Relaxed structures from a DFT study of a Si vacancy near the interface of SiO2 on 4H-SiC(11-20)

They can include metastable forms and reference structures, such as a clean host or a free molecule. Learned potentials proposed many of the starting structures, and made any amorphous part.

A periodic cell (C160H8O114Si211, charge +1, net moment 1 μB), relaxed in HSE06:
493
Lattice="10.6618 10.0772 0 -10.6618 10.0772 0 0.455 0.5969 26.1351" pbc="T T T"
C -2.555 12.198 0.538
O -0.305 17.146 0.485
C -9.768 9.358 0.629
C -4.255 9.514 0.594
C 6.445 9.512 0.63
Si -7.991 10.172 0.559
Si 2.803 10.22 0.647
C -7.89 12.099 0.582
C 2.831 12.143 0.598
C 8.109 12.144 0.587
Si 0.976 2.573 0.747
C -6.107 7.062 0.654
C 4.593 7.075 0.713
C -0.605 7.203 0.746
Si -4.31 7.608 0.664
Si 6.399 7.635 0.725
Si -2.549 10.281 0.722
Si 4.578 15.243 0.73
C 0.911 4.481 0.787
C -4.326 4.57 0.839
Si 4.58 5.185 0.751
Si -0.746 5.332 0.806
C 1.081 9.501 0.759
Si 8.135 10.222 0.838
Si 1.031 12.687 0.769
Si -4.323 12.831 0.785
Si 6.332 12.774 0.797
C 0.951 14.603 0.767
Si -0.703 15.404 0.769
Si 1.284 17.671 0.83
Si 1.185 7.656 0.899
C -4.298 14.715 0.851
C -7.056 9.596 2.144
Si -5.252 10.218 2.124
Si -1.639 12.805 2.133
C 0.079 1.945 2.234
Si -1.655 2.697 2.165
C 3.676 4.527 2.245
C -3.393 7.093 2.222
Si -6.949 7.701 2.239
Si -1.614 7.759 2.237
C -1.655 9.649 2.23
C 3.671 9.606 2.215
Si 0.12 10.237 2.227
Si 5.444 10.215 2.189
C -5.218 12.109 2.241
Si -6.991 12.714 2.176
Si 3.692 12.73 2.2
C 3.679 14.616 2.246
C -1.616 14.727 2.237
Si 0.059 20.181 2.225
C -1.639 4.593 2.285
Si 1.901 5.131 2.29
Si -3.415 5.206 2.324
C 7.412 7.193 2.314
Si 3.715 7.699 2.275
C 0.115 12.129 2.258
C 5.451 12.099 2.278
Si 1.913 15.212 2.3
Si -3.378 15.353 2.339
C 1.98 7.007 2.382
C 8.956 9.423 2.36
C 1.955 17.084 2.352
C -1.899 17.973 2.665
C -4.336 9.612 3.697
Si -7.888 10.224 3.729
Si -2.554 10.27 3.748
C -7.887 12.112 3.73
C 2.775 12.136 3.746
C 8.12 12.137 3.735
C -2.538 12.173 3.705
C -0.904 17.279 3.669
Si 0.988 2.632 3.776
C 1.001 4.523 3.81
C -4.324 4.56 3.821
Si -0.76 5.196 3.816
Si 4.569 5.186 3.787
C -6.07 7.09 3.762
C -0.754 7.1 3.785
C 4.604 7.086 3.791
Si -4.296 7.726 3.757
Si 1.027 7.704 3.828
Si 6.362 7.739 3.812
C -9.658 9.587 3.757
C 1.017 9.599 3.764
C 6.327 9.614 3.762
Si 2.787 10.238 3.762
Si 8.098 10.241 3.823
Si 6.338 12.745 3.8
Si -4.325 12.76 3.771
Si 0.992 12.759 3.798
C -4.309 14.657 3.809
C 0.984 14.656 3.813
Si -0.79 15.336 3.784
Si 4.568 15.266 3.788
Si 0.954 17.798 3.784
Si 0.11 0.155 5.314
C 0.112 2.041 5.319
Si -1.66 2.68 5.303
C -1.657 4.568 5.334
C 3.678 4.56 5.315
Si -3.431 5.201 5.341
Si 1.9 5.182 5.334
C -3.425 7.099 5.3
C 1.909 7.082 5.348
C 7.229 7.101 5.339
Si -6.999 7.717 5.289
Si -1.652 7.727 5.313
Si 3.684 7.713 5.321
C -6.996 9.604 5.271
C -1.669 9.622 5.287
C 3.668 9.605 5.304
C 8.992 9.622 5.342
Si -5.218 10.238 5.268
Si 0.116 10.239 5.306
Si 5.437 10.243 5.311
C -5.212 12.133 5.3
C 0.111 12.134 5.321
C 5.444 12.134 5.327
Si -6.993 12.748 5.284
Si -1.658 12.776 5.283
Si 3.667 12.757 5.3
C 3.667 14.649 5.314
C -1.656 14.671 5.312
Si -3.437 15.285 5.348
Si 1.89 15.277 5.336
C 1.863 17.169 5.308
Si -1.678 17.821 5.33
C -6.105 7.097 6.821
C -0.762 7.1 6.847
Si -4.323 7.724 6.832
C -9.655 9.609 6.843
C -4.328 9.613 6.813
C 1.002 9.609 6.846
C 6.332 9.614 6.847
Si -7.878 10.238 6.826
Si -2.55 10.248 6.831
Si 2.779 10.239 6.845
C -7.879 12.131 6.824
C -2.549 12.144 6.823
C 2.778 12.134 6.834
C 8.109 12.141 6.844
Si -4.328 12.758 6.848
C -0.764 17.178 6.842
Si 1.005 2.677 6.858
C -4.325 4.574 6.866
C 1.011 4.565 6.867
Si -0.763 5.203 6.862
Si 4.564 5.198 6.857
C 4.568 7.093 6.851
Si 1.014 7.718 6.869
Si 6.338 7.725 6.865
Si 8.106 10.25 6.868
Si 1.002 12.758 6.863
Si 6.333 12.763 6.864
C -4.323 14.646 6.866
C 1.007 14.647 6.864
Si -0.765 15.285 6.855
Si 4.562 15.28 6.852
Si 1.007 17.8 6.858
C 0.114 2.061 8.398
Si -1.661 2.689 8.388
C -1.652 4.576 8.39
C 3.678 4.568 8.389
Si -3.428 5.207 8.395
Si 1.904 5.201 8.403
C -3.428 7.102 8.367
C 1.906 7.098 8.398
C 7.238 7.099 8.387
Si -6.982 7.721 8.365
Si -1.652 7.726 8.381
Si 3.68 7.72 8.384
C -6.99 9.609 8.362
C -1.663 9.616 8.369
C 3.668 9.609 8.38
C 9.002 9.614 8.389
Si -5.215 10.242 8.365
Si 0.114 10.244 8.388
Si 5.442 10.244 8.389
Si 10.777 10.245 8.389
C -5.215 12.136 8.383
C 0.112 12.138 8.4
C 5.443 12.138 8.397
Si -6.992 12.757 8.37
Si -1.662 12.764 8.377
Si 3.667 12.759 8.377
C 3.676 14.648 8.385
C -1.653 14.652 8.381
Si -3.429 15.282 8.397
Si 1.903 15.28 8.399
C 1.906 17.176 8.382
Si -1.652 17.803 8.387
Si 1.004 2.687 9.945
C -4.312 4.574 9.929
C 1.02 4.574 9.94
Si -0.755 5.208 9.92
Si 4.575 5.201 9.927
C -6.081 7.095 9.885
C -0.75 7.103 9.912
C 4.581 7.095 9.904
Si -4.307 7.726 9.905
Si 1.021 7.727 9.932
Si 6.355 7.725 9.922
C -9.658 9.618 9.922
C -4.327 9.615 9.903
C 1.001 9.619 9.927
C 6.334 9.615 9.922
Si -7.881 10.24 9.907
Si -2.55 10.245 9.909
Si 2.778 10.239 9.921
Si 8.111 10.246 9.924
C -7.885 12.132 9.895
C -2.553 12.14 9.913
C 2.775 12.132 9.902
C 8.108 12.141 9.922
Si -4.329 12.761 9.93
Si 1.002 12.763 9.948
Si 6.332 12.763 9.939
C -4.312 14.65 9.93
C 1.018 14.651 9.934
Si -0.755 15.283 9.914
Si 4.574 15.279 9.921
C -0.748 17.178 9.911
Si 1.022 17.804 9.922
C -1.635 4.579 11.449
C -3.388 7.104 11.43
C 7.274 7.104 11.444
Si -6.965 7.712 11.417
Si 3.697 7.711 11.436
C -6.992 9.602 11.441
C -1.663 9.621 11.443
C 8.999 9.621 11.45
Si -5.228 10.251 11.441
Si -7.002 12.756 11.428
Si 3.658 12.755 11.433
C -1.636 14.655 11.444
C 1.923 17.179 11.446
C 0.103 2.08 11.503
Si -1.668 2.691 11.458
C 3.689 4.561 11.46
Si -3.412 5.207 11.459
Si 1.923 5.209 11.476
C 1.923 7.103 11.46
Si -1.618 7.735 11.452
C 3.669 9.601 11.456
Si 0.112 10.256 11.471
Si 5.433 10.251 11.458
Si 10.774 10.257 11.467
C -5.227 12.143 11.469
C 5.434 12.142 11.478
C 0.102 12.156 11.506
Si -1.668 12.767 11.453
C 3.688 14.637 11.453
Si -3.413 15.284 11.461
Si 1.922 15.285 11.469
Si -1.618 17.811 11.453
C -6.017 7.035 12.884
C 4.647 7.036 12.907
Si -4.284 7.741 12.94
C -7.934 12.113 12.904
C 2.727 12.111 12.911
C -4.29 4.571 13.01
C 1.077 4.623 13.046
Si -0.716 5.233 12.962
Si 4.593 5.159 13.006
C -0.71 7.115 12.993
Si 1.073 7.744 13.015
Si 6.381 7.741 12.959
C -4.364 9.63 12.97
C 0.994 9.62 13.005
C 6.298 9.631 12.988
Si -7.903 10.233 12.976
Si -2.585 10.227 12.975
Si 2.761 10.231 12.992
Si 8.077 10.227 12.982
C -2.586 12.124 12.981
C 8.076 12.124 12.985
Si -4.339 12.764 13.025
Si 6.322 12.765 13.032
C -4.288 14.648 13.013
C 1.076 14.698 13.039
Si 4.592 15.236 12.996
Si -0.715 15.308 12.956
C -0.709 17.19 12.988
Si 1.07 17.821 12.999
C 0.994 19.697 12.996
Si 1.01 2.725 13.054
Si 1.009 12.8 13.059
Si -1.69 2.734 14.428
Si -6.805 7.685 14.382
Si 3.87 7.686 14.415
Si -7.098 12.673 14.427
Si 3.564 12.675 14.43
Si -1.692 12.811 14.426
C -1.631 4.614 14.466
Si -3.381 5.306 14.484
C -3.405 7.166 14.486
C 2.081 7.212 14.541
C 7.265 7.167 14.505
Si -1.646 7.704 14.514
C -6.952 9.526 14.469
C 3.715 9.528 14.491
C -1.681 9.56 14.455
C 8.986 9.559 14.456
Si 0.029 10.217 14.506
Si 10.693 10.221 14.498
C -5.311 12.121 14.549
C -1.626 14.69 14.461
Si -3.374 15.383 14.486
C 2.074 17.287 14.518
Si -1.637 17.78 14.514
C 0.054 2.041 14.578
C 3.723 4.499 14.592
Si 1.991 5.331 14.598
Si -5.224 10.226 14.557
Si 5.445 10.226 14.581
C 0.051 12.116 14.587
C 5.353 12.123 14.561
C 3.721 14.579 14.58
Si 1.99 15.407 14.586
H -2.177 9.936 15.357
H 8.496 9.933 15.362
H -7.789 12.157 15.625
H 2.871 12.168 15.63
O -5.904 7.276 15.718
O -4.232 5.017 15.845
O 0.955 5.067 15.82
O -0.969 6.927 15.838
O 4.783 7.284 15.752
O -7.608 9.485 15.776
O -4.467 9.477 15.81
O 3.055 9.49 15.795
O 6.21 9.481 15.834
O -5.181 12.765 15.845
O -4.22 15.086 15.848
O 0.961 15.136 15.812
O -0.953 17.003 15.832
O 0.559 19.546 15.847
Si -0.652 5.32 15.9
O 0.555 9.462 15.855
O -2.221 12.427 15.946
O 8.452 12.421 15.949
O 5.472 12.776 15.854
Si -0.644 15.395 15.895
Si 1.783 18.492 15.944
O 0.331 2.445 15.962
Si -4.37 7.835 15.955
Si 6.322 7.839 15.995
Si 1.787 8.418 15.969
O 0.319 12.516 15.975
Si -5.658 14.352 15.982
Si 4.99 14.363 15.978
Si -0.978 2.817 16.918
Si -0.994 12.896 16.923
O -1.065 4.432 17.202
O -1.066 14.514 17.198
O 1.669 17.705 17.339
O 4.426 4.59 17.441
O -3.723 7.527 17.415
O 1.694 7.652 17.38
O 4.377 14.683 17.424
O 7.012 7.543 17.452
O -0.971 2.077 18.317
O -1.016 12.166 18.327
Si -3.479 8.156 18.899
Si 1.781 17.886 18.934
Si 1.772 7.859 18.977
Si 7.27 8.143 18.959
O -2.027 8.886 18.968
O 8.704 8.912 19.05
Si -6.03 14.369 19.003
Si 4.573 14.369 18.985
O -7.299 8.047 19.174
O 3.353 8.096 19.247
O 5.941 9.035 19.207
O -4.773 9.105 19.152
O -6.44 12.854 19.305
O 3.954 12.943 19.319
O 0.656 8.978 19.359
O 6.137 14.356 19.36
O 0.713 19.024 19.374
O -4.493 14.548 19.454
O 3.845 10.481 19.619
O -6.977 10.434 19.656
Si -6.231 9.044 19.841
O 1.448 16.569 19.827
Si -1.288 2.158 19.891
O 3.711 5.274 19.86
O 1.453 6.57 19.91
Si 4.48 9.051 19.883
Si -1.347 12.235 19.901
O 3.807 15.45 19.883
Si -0.81 9.251 19.995
O -3.452 7.096 20.112
Si -0.717 19.347 20.054
O 1.824 2.16 20.206
O 7.375 7.127 20.212
Si -7.273 11.868 20.242
O 7.823 12.536 20.172
O -2.877 12.625 20.187
Si 3.344 11.825 20.272
O 1.745 12.006 20.304
O -1 10.778 20.453
O 9.803 10.811 20.469
Si 6.914 13.769 20.65
O -0.432 3.282 20.666
O -0.439 13.311 20.688
Si -3.733 13.877 20.719
Si 2.521 5.754 20.822
Si 2.512 15.79 20.776
Si 1.039 3.075 21.276
O -2.891 4.882 21.303
Si 1.025 13.059 21.293
O -0.903 8.454 21.39
O -6.045 8.648 21.396
O 1.814 14.465 21.361
O -2.821 14.999 21.425
O 1.744 4.507 21.474
O 4.647 8.698 21.45
O -0.733 18.628 21.502
Si -3.455 6.366 21.55
Si -3.279 16.52 21.677
O -6.879 11.912 21.804
O 3.781 11.852 21.826
O 5.874 13.311 21.779
O -4.798 13.418 21.828
O 3.198 6.594 22.033
O 3.05 16.686 22.022
O -4.97 6.355 22.13
O 5.875 6.519 22.275
Si -6.212 7.361 22.352
Si 4.537 7.417 22.425
O 1.021 2.353 22.742
O -2.53 7.026 22.698
Si -5.611 12.338 22.684
Si 5.064 12.274 22.685
Si -1.65 8.371 22.808
O 0.992 12.419 22.79
O -2.26 17.129 22.801
Si -1.434 18.522 22.942
O 5.989 10.999 23.006
O -4.709 11.05 22.982
O -2.644 9.593 23.144
O 8.132 9.576 23.274
O -6.176 7.885 23.881
Si -3.438 10.754 23.928
O 4.463 7.916 23.955
O -0.523 8.276 23.974
Si 7.255 10.738 23.963
O -2.545 12.114 23.963
O 8.169 12.071 23.995
Si 0.875 3.148 24.137
O -0.6 3.79 24.096
O 4.576 12.949 24.06
O -6.118 12.969 24.071
O -0.592 13.896 24.133
O -0.232 18.599 24.098
Si 0.875 13.219 24.178
O 2.233 4.027 24.36
O 2.254 14.079 24.359
O -3.058 4.511 24.486
O -3.018 14.666 24.493
Si -1.977 3.286 24.809
Si -1.996 13.386 24.784
Si 3.633 3.647 25.146
Si 3.667 13.713 25.133
Si -6.632 8.331 25.34
Si 4.007 8.352 25.423
Si -0.354 8.964 25.416
O -6.833 9.957 25.45
O -4.177 10.466 25.375
O 6.545 10.463 25.414
Si -2.897 5.763 25.533
O -3.221 7.381 25.476
O 7.454 7.452 25.5
O 3.907 9.987 25.523
O -1.505 10.102 25.546
O 4.332 15.146 25.547
Si -2.881 15.916 25.537
O 0.787 2.372 25.569
O 4.329 5.058 25.583
O 0.978 9.93 25.55
O 0.783 12.508 25.635
O 2.526 17.793 25.623
Si -0.022 19.266 25.562
O -1.293 5.626 25.712
O 2.521 7.735 25.739
O 9.358 10.11 25.71
H -4.626 13.029 25.733
O -1.256 15.904 25.681
H 6.026 12.931 25.763
H 1.89 5.469 26.047
H 1.949 15.574 26.032

A periodic cell (C160H8O114Si211), relaxed in HSE06:
493
Lattice="10.6618 10.0772 0 -10.6618 10.0772 0 0.455 0.5969 26.1351" pbc="T T T"
C -2.554 12.197 0.541
O -0.317 17.156 0.507
C -9.765 9.36 0.629
C -4.254 9.514 0.596
C 6.452 9.51 0.632
Si -7.995 10.17 0.562
C -7.89 12.099 0.584
C 2.829 12.145 0.601
C 8.11 12.148 0.587
C -6.106 7.062 0.654
C 4.595 7.074 0.713
C -0.602 7.204 0.75
Si -4.309 7.608 0.666
Si 6.409 7.626 0.728
Si 2.805 10.219 0.651
Si -2.548 10.282 0.725
Si 4.579 15.243 0.734
Si 0.975 2.576 0.755
C 0.914 4.484 0.789
C -4.325 4.572 0.842
Si 4.582 5.186 0.754
Si -0.744 5.331 0.812
C 1.082 9.502 0.76
Si 8.148 10.221 0.846
Si 1.029 12.692 0.776
Si -4.324 12.827 0.786
Si 6.335 12.774 0.8
C 0.945 14.609 0.772
C -4.302 14.705 0.849
Si -0.712 15.414 0.785
Si 1.279 17.675 0.839
Si 1.19 7.656 0.905
C -7.056 9.595 2.144
Si -5.254 10.218 2.126
Si -1.64 12.81 2.139
C 0.082 1.951 2.239
Si -1.659 2.691 2.177
C 3.678 4.528 2.249
C -3.392 7.093 2.223
Si -6.95 7.702 2.24
Si -1.613 7.758 2.241
C -1.654 9.649 2.232
C 3.672 9.606 2.214
Si 0.122 10.237 2.23
Si 5.449 10.214 2.191
C -5.218 12.107 2.243
Si -6.99 12.717 2.18
Si 3.696 12.73 2.203
C 3.679 14.617 2.247
C -1.619 14.725 2.245
Si 0.047 20.183 2.223
C -1.639 4.593 2.289
Si 1.905 5.134 2.294
Si -3.414 5.205 2.328
C 7.393 7.173 2.286
Si 3.731 7.697 2.287
C 0.115 12.128 2.262
C 5.452 12.102 2.277
Si 1.912 15.214 2.304
Si -3.382 15.362 2.336
C 1.985 7.009 2.385
C 8.961 9.456 2.351
C 1.962 17.085 2.354
C -2.025 18.058 2.883
C -4.335 9.611 3.698
Si -7.894 10.222 3.729
Si -2.554 10.271 3.749
C -7.886 12.112 3.732
C 2.778 12.133 3.747
C 8.117 12.134 3.744
C -2.538 12.17 3.708
C -0.876 17.259 3.685
Si 0.989 2.634 3.778
C 1.003 4.526 3.813
C -4.325 4.561 3.824
Si -0.758 5.195 3.818
Si 4.577 5.201 3.79
C -6.07 7.091 3.764
C -0.752 7.1 3.788
C 4.621 7.095 3.799
Si -4.297 7.725 3.758
Si 1.031 7.704 3.83
Si 6.437 7.756 3.79
C -9.66 9.584 3.755
C 1.018 9.598 3.767
C 6.316 9.628 3.757
Si 2.793 10.236 3.762
Si 8.104 10.196 3.812
Si 6.346 12.739 3.802
Si -4.325 12.763 3.772
Si 0.996 12.757 3.8
C 0.989 14.647 3.816
C -4.308 14.653 3.809
Si -0.783 15.346 3.788
Si 4.569 15.265 3.789
Si 0.944 17.789 3.785
Si 0.106 0.155 5.312
C 0.114 2.044 5.32
Si -1.664 2.674 5.297
C -1.655 4.568 5.338
C 3.68 4.56 5.316
Si -3.43 5.2 5.341
Si 1.904 5.184 5.335
C -3.424 7.099 5.302
C 7.224 7.086 5.347
Si -7.003 7.716 5.289
Si -1.651 7.726 5.314
Si 3.695 7.711 5.314
C -6.996 9.603 5.271
C -1.668 9.62 5.289
C 3.668 9.605 5.307
Si -5.22 10.237 5.267
Si 0.117 10.239 5.306
Si 5.441 10.24 5.303
C -5.211 12.13 5.302
C 0.112 12.131 5.323
C 5.443 12.134 5.33
Si -6.992 12.749 5.284
Si -1.657 12.779 5.284
Si 3.669 12.756 5.3
C 3.667 14.648 5.316
C -1.655 14.666 5.313
Si -3.436 15.285 5.347
Si 1.89 15.277 5.336
C 1.865 17.168 5.31
Si -1.697 17.836 5.265
C 1.911 7.083 5.352
C 9 9.634 5.351
C -6.104 7.097 6.822
C -0.761 7.1 6.85
Si -4.324 7.723 6.831
C -9.653 9.609 6.843
C -4.328 9.612 6.815
C 1.003 9.609 6.848
C 6.333 9.612 6.846
Si -7.88 10.236 6.825
Si -2.55 10.247 6.83
Si 2.78 10.238 6.842
C -7.878 12.13 6.825
C -2.549 12.142 6.825
C 2.777 12.134 6.836
C 8.108 12.142 6.848
Si -4.328 12.757 6.848
C -0.776 17.186 6.837
Si 1.005 2.676 6.855
C -4.324 4.574 6.868
C 1.012 4.565 6.869
Si -0.762 5.202 6.862
Si 4.567 5.198 6.856
C 4.568 7.092 6.854
Si 1.017 7.718 6.868
Si 6.342 7.72 6.857
Si 8.11 10.248 6.863
Si 1.002 12.76 6.862
Si 6.333 12.761 6.862
C -4.324 14.639 6.869
C 1.004 14.647 6.866
Si -0.77 15.299 6.85
Si 4.562 15.279 6.851
Si 0.993 17.797 6.852
C 0.114 2.061 8.399
Si -1.662 2.687 8.385
C -1.652 4.576 8.392
C 3.678 4.567 8.39
Si -3.428 5.206 8.393
Si 1.905 5.201 8.401
C -3.427 7.101 8.368
C 1.906 7.097 8.401
C 7.236 7.099 8.389
Si -6.985 7.72 8.362
Si -1.651 7.726 8.38
Si 3.681 7.719 8.381
C -6.99 9.608 8.363
C -1.663 9.615 8.37
C 3.668 9.609 8.382
C 9.001 9.615 8.392
Si -5.215 10.24 8.364
Si 0.114 10.244 8.387
Si 5.444 10.241 8.384
Si 10.776 10.243 8.384
C -5.215 12.133 8.385
C 0.112 12.138 8.402
C 5.443 12.137 8.398
Si -6.993 12.756 8.368
Si -1.662 12.766 8.375
Si 3.667 12.758 8.375
C 3.675 14.647 8.386
C -1.654 14.652 8.381
Si -3.429 15.282 8.394
Si 1.9 15.281 8.395
C 1.903 17.176 8.381
Si -1.65 17.801 8.375
Si 1.003 2.686 9.943
C -4.312 4.574 9.93
C 1.02 4.574 9.941
Si -0.755 5.207 9.918
Si 4.575 5.201 9.925
C -6.081 7.095 9.886
C -0.75 7.102 9.914
C 4.581 7.094 9.906
Si -4.307 7.725 9.903
Si 1.022 7.726 9.931
Si 6.356 7.724 9.918
C -9.659 9.618 9.922
C -4.327 9.614 9.904
C 1.001 9.618 9.929
C 6.334 9.615 9.922
Si -7.882 10.239 9.905
Si -2.551 10.245 9.908
Si 2.779 10.239 9.918
Si 8.111 10.244 9.92
C -7.885 12.132 9.896
C -2.554 12.139 9.914
C 2.774 12.131 9.903
C 8.108 12.14 9.924
Si -4.329 12.761 9.928
Si 1.001 12.763 9.945
Si 6.332 12.762 9.937
C -4.313 14.649 9.931
C 1.017 14.651 9.935
Si -0.757 15.285 9.91
Si 4.574 15.278 9.919
C -0.75 17.179 9.912
Si 1.02 17.803 9.918
C -3.388 7.103 11.431
C 7.273 7.103 11.445
Si -6.966 7.711 11.415
Si 3.698 7.71 11.435
C -6.992 9.601 11.441
C -1.664 9.621 11.444
Si -5.229 10.25 11.44
Si -7.003 12.756 11.426
Si 3.658 12.755 11.431
C -1.636 14.654 11.445
C 1.922 17.179 11.446
Si -1.619 17.811 11.45
C 0.102 2.079 11.504
Si -1.669 2.69 11.456
C -1.635 4.578 11.451
C 3.689 4.561 11.461
Si -3.413 5.206 11.457
Si 1.923 5.209 11.475
C 1.923 7.103 11.461
Si -1.618 7.734 11.451
C 3.669 9.601 11.457
C 8.998 9.621 11.452
Si 5.433 10.25 11.456
Si 0.112 10.256 11.47
Si 10.773 10.256 11.464
C -5.227 12.142 11.47
C 5.434 12.142 11.479
C 0.101 12.156 11.507
Si -1.669 12.767 11.451
C 3.687 14.637 11.454
Si -3.413 15.284 11.459
Si 1.921 15.285 11.466
C -6.017 7.035 12.884
C 4.647 7.036 12.908
Si -4.285 7.74 12.938
C -7.935 12.112 12.905
C 2.726 12.111 12.911
C -4.29 4.571 13.011
C 1.077 4.623 13.048
Si -0.716 5.232 12.961
Si 4.593 5.159 13.004
C -0.71 7.114 12.995
Si 1.073 7.744 13.014
Si 6.381 7.74 12.958
C -4.364 9.63 12.97
C 0.994 9.62 13.006
C 6.298 9.631 12.988
Si -7.903 10.232 12.974
Si -2.585 10.227 12.973
Si 2.762 10.23 12.99
Si 8.077 10.227 12.981
C -2.587 12.124 12.982
C 8.075 12.124 12.987
Si -4.34 12.764 13.024
Si 6.322 12.764 13.031
C -4.288 14.648 13.014
C 1.076 14.698 13.04
Si 4.591 15.236 12.994
Si -0.715 15.308 12.954
C -0.71 17.19 12.989
Si 1.07 17.821 12.997
C 0.993 19.697 12.996
Si 1.01 2.724 13.053
Si 1.008 12.8 13.057
Si -1.691 2.733 14.428
Si -6.806 7.685 14.381
Si 3.871 7.685 14.415
Si -7.099 12.673 14.426
Si 3.564 12.675 14.429
Si -1.692 12.811 14.425
C -1.632 4.614 14.467
Si -3.382 5.306 14.483
C -3.406 7.166 14.487
C 2.081 7.212 14.542
C 7.265 7.167 14.506
Si -1.646 7.704 14.513
C -6.953 9.526 14.469
C 3.715 9.528 14.491
C -1.681 9.559 14.455
C 8.986 9.559 14.457
Si 0.028 10.217 14.505
Si 10.693 10.22 14.496
C -5.312 12.12 14.549
C -1.626 14.69 14.462
Si -3.375 15.383 14.485
C 2.073 17.287 14.518
Si -1.637 17.78 14.513
C 0.053 2.041 14.579
C 3.723 4.498 14.593
Si 1.99 5.33 14.597
Si -5.225 10.225 14.555
Si 5.445 10.226 14.579
C 0.051 12.115 14.587
C 5.352 12.123 14.561
C 3.721 14.578 14.581
Si 1.989 15.407 14.584
H -2.177 9.936 15.357
H 8.496 9.933 15.363
H -7.788 12.158 15.625
H 2.872 12.169 15.63
O -5.904 7.276 15.718
O -4.233 5.018 15.846
O 0.954 5.068 15.821
O -0.97 6.927 15.839
O 4.783 7.286 15.754
O -7.608 9.485 15.776
O -4.468 9.478 15.81
O 3.054 9.491 15.796
O 6.21 9.482 15.835
O -5.18 12.765 15.845
O -4.22 15.086 15.849
O 0.961 15.137 15.812
O -0.954 17.003 15.833
O 0.559 19.546 15.847
Si -0.652 5.321 15.899
O 0.554 9.462 15.855
O -2.221 12.428 15.947
O 5.473 12.776 15.855
Si -0.644 15.395 15.893
Si 1.782 18.492 15.942
O 0.33 2.445 15.963
Si -4.371 7.835 15.954
Si 6.323 7.84 15.994
Si 1.786 8.418 15.967
O 8.451 12.422 15.951
O 0.319 12.515 15.976
Si -5.658 14.351 15.98
Si 4.989 14.363 15.977
Si -0.978 2.818 16.919
Si -0.993 12.898 16.923
O -1.065 4.433 17.202
O -1.065 14.515 17.199
O 1.669 17.706 17.339
O 4.426 4.589 17.44
O -3.725 7.529 17.416
O 1.693 7.654 17.38
O 4.378 14.681 17.424
O 7.014 7.546 17.452
O -0.973 2.081 18.319
O -1.015 12.169 18.329
Si -3.481 8.155 18.901
Si 1.781 17.887 18.934
Si 1.771 7.863 18.977
Si 7.272 8.143 18.96
O -2.029 8.885 18.971
Si -6.031 14.371 19.003
Si 4.573 14.37 18.986
O 8.706 8.912 19.056
O -7.299 8.051 19.173
O 3.351 8.105 19.246
O 5.943 9.035 19.207
O -4.773 9.106 19.155
O -6.449 12.859 19.308
O 3.941 12.95 19.324
O 0.654 8.979 19.358
O 6.137 14.348 19.359
O 0.713 19.024 19.374
O -4.493 14.544 19.451
O 3.855 10.488 19.617
O -6.973 10.437 19.655
Si -6.231 9.046 19.845
O 1.451 16.567 19.823
Si -1.286 2.16 19.894
O 3.715 5.284 19.856
O 1.456 6.573 19.909
Si 4.482 9.054 19.885
Si -1.345 12.237 19.902
O 3.814 15.458 19.881
Si -0.811 9.251 19.998
O -3.455 7.093 20.111
Si -0.715 19.347 20.061
O 1.823 2.155 20.212
O 7.374 7.123 20.208
Si -7.273 11.869 20.247
O 7.825 12.536 20.177
O -2.875 12.628 20.189
Si 3.345 11.826 20.278
O 1.745 11.997 20.312
O -1.001 10.779 20.452
O 9.807 10.813 20.469
O -0.429 3.285 20.666
O -0.435 13.311 20.689
Si 6.912 13.768 20.654
Si -3.735 13.878 20.721
Si 2.524 5.758 20.821
Si 2.516 15.79 20.773
Si 1.04 3.076 21.282
O -2.894 4.884 21.303
Si 1.028 13.056 21.298
O -0.901 8.456 21.393
O -6.048 8.649 21.399
O 1.821 14.46 21.352
O -2.823 15 21.425
O 1.75 4.507 21.468
O 4.645 8.701 21.451
O -0.722 18.631 21.509
Si -3.457 6.368 21.553
Si -3.279 16.523 21.678
O 3.784 11.849 21.83
O -6.876 11.908 21.807
O 5.869 13.313 21.778
O -4.802 13.419 21.826
O 3.198 6.598 22.031
O 3.049 16.687 22.02
O -4.972 6.359 22.131
O 5.874 6.523 22.271
Si -6.216 7.363 22.358
Si 4.536 7.422 22.43
O 1.021 2.357 22.746
O -2.53 7.03 22.695
Si -5.61 12.339 22.69
Si 5.067 12.272 22.693
Si -1.648 8.374 22.813
O 0.994 12.422 22.795
O -2.256 17.132 22.793
O 5.996 11.002 23.007
O -4.703 11.055 22.984
Si -1.429 18.524 22.951
O -2.642 9.597 23.141
O 8.136 9.582 23.263
O -6.184 7.886 23.884
Si -3.432 10.757 23.934
O 4.458 7.92 23.956
O -0.522 8.278 23.977
Si 7.263 10.74 23.969
O -2.538 12.116 23.964
O 8.17 12.079 23.991
Si 0.875 3.151 24.145
O -0.6 3.792 24.097
O -6.12 12.972 24.072
O 4.574 12.952 24.061
O -0.591 13.899 24.134
O -0.233 18.592 24.108
Si 0.876 13.224 24.185
O 2.235 4.028 24.358
O 2.257 14.082 24.359
O -3.053 4.517 24.486
O -3.014 14.667 24.493
Si -1.975 3.288 24.819
Si -1.993 13.389 24.792
Si 3.668 13.715 25.14
Si 3.632 3.648 25.152
Si -6.639 8.33 25.348
Si 4.01 8.352 25.432
Si -0.353 8.964 25.423
O -4.174 10.466 25.376
O 6.551 10.463 25.414
Si -2.895 5.764 25.539
O -3.218 7.383 25.476
O 7.434 7.447 25.474
O -6.831 9.957 25.45
O 3.907 9.989 25.523
O -1.508 10.1 25.546
O 4.334 15.148 25.548
Si -2.886 15.918 25.541
O 0.787 2.376 25.573
O 4.326 5.059 25.584
O 0.974 9.934 25.552
O 0.783 12.512 25.639
O 2.52 17.791 25.628
Si -0.03 19.27 25.576
O -1.289 5.629 25.715
O 2.52 7.739 25.739
O 9.35 10.117 25.69
H -4.623 13.013 25.735
O -1.26 15.91 25.69
H 6.027 12.938 25.764
H 1.942 15.58 26.037
H 1.893 5.473 26.05
